Relaxed structures from a DFT study of these cases:
- (dimethylamino)trimethylsilane adsorbed on hydroxylated hexagonal La2O3(0001), with 10.0 OH per nm²
- the reaction O-H* + SiMe3(NMe2) → O-SiMe3* + HNMe2 (SiMe3(NMe2) = (dimethylamino)trimethylsilane) on hydroxylated hexagonal La2O3(0001), with 10.0 OH per nm²
- the reaction SiMe3(NMe2) → SiMe3* + NMe2* (with further changes of bonds; SiMe3(NMe2) = (dimethylamino)trimethylsilane) on hydroxylated hexagonal La2O3(0001), with 10.0 OH per nm²

They can include metastable forms and reference structures, such as a clean host or a free molecule. Learned potentials proposed many of the starting structures, and made any amorphous part.

A slab (C3H20La36O60Si), relaxed in r2SCAN+rVV10 with the first 45 atoms held:
120
Lattice="11.7859 0 0 -5.893 10.2069 0 0 0 32.5" pbc="T T F"
O 1.963 1.134 6
O 5.892 1.134 6
O 9.82 1.134 6
O -0.001 4.536 6
O 3.927 4.536 6
O 7.856 4.536 6
O -1.966 7.938 6
O 1.963 7.938 6
O 5.892 7.938 6
La -0.001 2.267 6.603
La 3.928 2.267 6.603
La 7.856 2.267 6.603
La -1.965 5.67 6.603
La 1.963 5.67 6.603
La 5.892 5.67 6.603
La -3.93 9.072 6.603
La -0.001 9.072 6.603
La 3.928 9.072 6.603
O 3.926 0 8.106
O 7.855 0 8.106
O 11.784 0 8.106
O 1.962 3.402 8.106
O 5.891 3.402 8.106
O 9.82 3.402 8.106
O -0.002 6.805 8.106
O 3.926 6.805 8.106
O 7.855 6.805 8.106
La 1.96 1.131 9.585
La 5.888 1.131 9.585
La 9.817 1.131 9.585
La -0.005 4.533 9.585
La 3.924 4.533 9.585
La 7.853 4.533 9.585
La -1.969 7.936 9.585
La 1.96 7.936 9.585
La 5.888 7.936 9.585
O -0.004 2.265 10.241
O 3.924 2.265 10.241
O 7.853 2.265 10.241
O -1.968 5.668 10.241
O 1.96 5.668 10.241
O 5.889 5.668 10.241
O -3.933 9.07 10.241
O -0.004 9.07 10.241
O 3.924 9.07 10.241
O 5.876 1.05 12.012
O 1.888 1.157 12.039
O 9.896 1.183 12.042
O 5.883 7.936 11.964
O 3.966 4.572 12.109
O 7.778 4.572 12.083
O -1.906 7.874 12.112
O 1.944 7.91 12.131
O 0.001 4.554 12.252
La 3.9 2.217 12.676
La 7.854 2.219 12.687
La -2.061 5.63 12.747
La 5.886 5.782 12.733
La -3.951 9.063 12.735
La -0.001 9.076 12.663
La 3.987 9.12 12.744
La -0.001 2.249 12.807
La 2.037 5.646 12.753
O 5.839 2.785 14.202
O -5.694 9.882 14.244
O 2.451 3.168 14.323
O 9.194 3.259 14.336
O -4.039 7.105 14.293
O 4.041 7.328 14.327
O 3.638 0.114 14.384
O 8.147 0.262 14.392
H 5.862 3.658 14.674
O 0.056 8.676 15
O 1.744 5.805 15.142
O -1.633 5.859 15.113
O 5.816 5.196 15.229
O -0.109 2.345 15.41
La 1.897 1.215 15.65
La 5.902 7.814 15.745
La 5.878 0.787 15.76
La 8.056 4.749 15.777
La 9.584 1.441 15.898
La 3.666 4.558 15.875
La -1.971 8.004 15.936
La 2.121 8.005 15.894
La 0.007 4.624 16.171
O 4.073 2.222 16.682
O 7.337 2.551 16.711
O 4.387 9.474 16.776
O -4.071 9.365 16.89
O 3.922 6.632 17.207
O 7.94 6.653 17.317
O 0.064 6.88 17.294
O -1.97 3.666 17.355
O 1.708 9.96 17.362
H 3.974 2.16 17.637
H 7.468 2.343 17.642
O 1.886 3.736 17.552
H 3.923 9.37 17.616
O -1.113 9.675 17.559
H -4.066 8.863 17.711
H 1.001 9.827 18.009
H -1.858 10.07 18.021
H -0.026 7.353 18.127
H 3.914 6.653 18.167
H -2.127 3.72 18.3
H 7.98 6.501 18.265
H 1.99 1.021 19.02
Si 1.905 3.526 19.158
H 3.568 1.648 19.526
C 2.486 1.791 19.622
H -0.47 2.924 19.569
H -0.257 4.684 19.599
H 4.064 4.705 19.596
C 0.191 3.731 19.897
H 2.677 5.775 19.86
C 3.047 4.755 19.999
H 2.245 1.581 20.668
H 0.229 3.709 20.989
H 3.113 4.57 21.074

A slab (C5H27La36NO60Si), relaxed in r2SCAN+rVV10 with the first 45 atoms held:
130
Lattice="11.7859 0 0 -5.893 10.2069 0 0 0 32.5" pbc="T T F"
O 1.963 1.134 6
O 5.892 1.134 6
O 9.82 1.134 6
O -0.001 4.536 6
O 3.927 4.536 6
O 7.856 4.536 6
O -1.966 7.938 6
O 1.963 7.938 6
O 5.892 7.938 6
La -0.001 2.267 6.603
La 3.928 2.267 6.603
La 7.856 2.267 6.603
La -1.965 5.67 6.603
La 1.963 5.67 6.603
La 5.892 5.67 6.603
La -3.93 9.072 6.603
La -0.001 9.072 6.603
La 3.928 9.072 6.603
O 3.926 0 8.106
O 7.855 0 8.106
O 11.784 0 8.106
O 1.962 3.402 8.106
O 5.891 3.402 8.106
O 9.82 3.402 8.106
O -0.002 6.805 8.106
O 3.926 6.805 8.106
O 7.855 6.805 8.106
La 1.96 1.131 9.585
La 5.888 1.131 9.585
La 9.817 1.131 9.585
La -0.005 4.533 9.585
La 3.924 4.533 9.585
La 7.853 4.533 9.585
La -1.969 7.936 9.585
La 1.96 7.936 9.585
La 5.888 7.936 9.585
O -0.004 2.265 10.241
O 3.924 2.265 10.241
O 7.853 2.265 10.241
O -1.968 5.668 10.241
O 1.96 5.668 10.241
O 5.889 5.668 10.241
O -3.933 9.07 10.241
O -0.004 9.07 10.241
O 3.924 9.07 10.241
O 5.869 1.057 12.01
O 1.891 1.169 12.042
O 9.893 1.185 12.035
O 5.888 7.935 11.96
O 3.961 4.569 12.097
O 7.78 4.558 12.089
O -1.904 7.872 12.108
O 1.939 7.914 12.136
O 0.007 4.547 12.253
La 3.893 2.226 12.691
La 7.851 2.207 12.684
La -2.055 5.627 12.733
La 5.883 5.774 12.72
La -3.949 9.069 12.719
La -0.009 9.084 12.663
La 3.996 9.123 12.734
La -0.009 2.24 12.823
La 2.041 5.647 12.764
O 5.85 2.779 14.212
O -4.022 7.06 14.246
O -5.693 9.943 14.183
O 9.219 3.216 14.326
O 4.029 7.318 14.291
O 3.68 0.102 14.37
O 8.146 0.247 14.419
O 2.461 3.199 14.367
H 5.837 3.657 14.675
O 0.071 8.68 15.003
O -1.599 5.833 15.1
O 5.788 5.184 15.222
O 1.747 5.847 15.159
O -0.094 2.379 15.512
La 1.863 1.163 15.663
La 8.058 4.734 15.731
La 5.914 7.746 15.725
La 5.84 0.798 15.767
La 2.144 8.047 15.837
La 9.577 1.456 15.92
La 3.652 4.574 15.934
La -1.991 7.987 15.891
La 0.031 4.661 16.21
O 3.952 2.249 16.733
O 7.302 2.578 16.721
O -4.093 9.196 16.704
O 4.422 9.461 16.685
O 4.022 6.702 17.169
O 7.924 6.513 17.293
O -0.058 6.982 17.303
O -1.972 3.703 17.378
O 1.77 10.014 17.358
H 3.974 9.331 17.528
O -1.246 9.763 17.515
H 4.003 1.948 17.647
H -3.872 9.221 17.639
H 7.424 2.448 17.667
O 1.912 4.403 17.893
H -0.567 9.196 17.903
H 4.072 6.777 18.124
H -3.842 6.712 18.231
H -0.537 2.149 18.349
H 9.49 3.891 18.263
H 0.049 6.982 18.258
H 1.435 10.058 18.258
N 1.437 1.449 18.482
H 1.73 2.429 18.474
H 11.424 0.398 18.617
C 0.033 1.383 18.879
H 2.289 7.395 18.945
H 3.288 0.571 19.029
H 4.822 4.813 19.033
C 2.267 0.675 19.4
Si 2.316 4.872 19.391
H -4.041 9.871 19.484
H 4.212 3.297 19.696
C 4.105 4.386 19.743
C 2.088 6.713 19.772
H -0.109 1.541 19.958
H 1.062 6.901 20.108
H 2.274 1.088 20.42
H 0.191 4.169 20.469
H 2.736 6.998 20.608
C 1.252 4.055 20.709
H 4.416 4.695 20.746
H 1.45 2.991 20.839
H 1.42 4.538 21.677
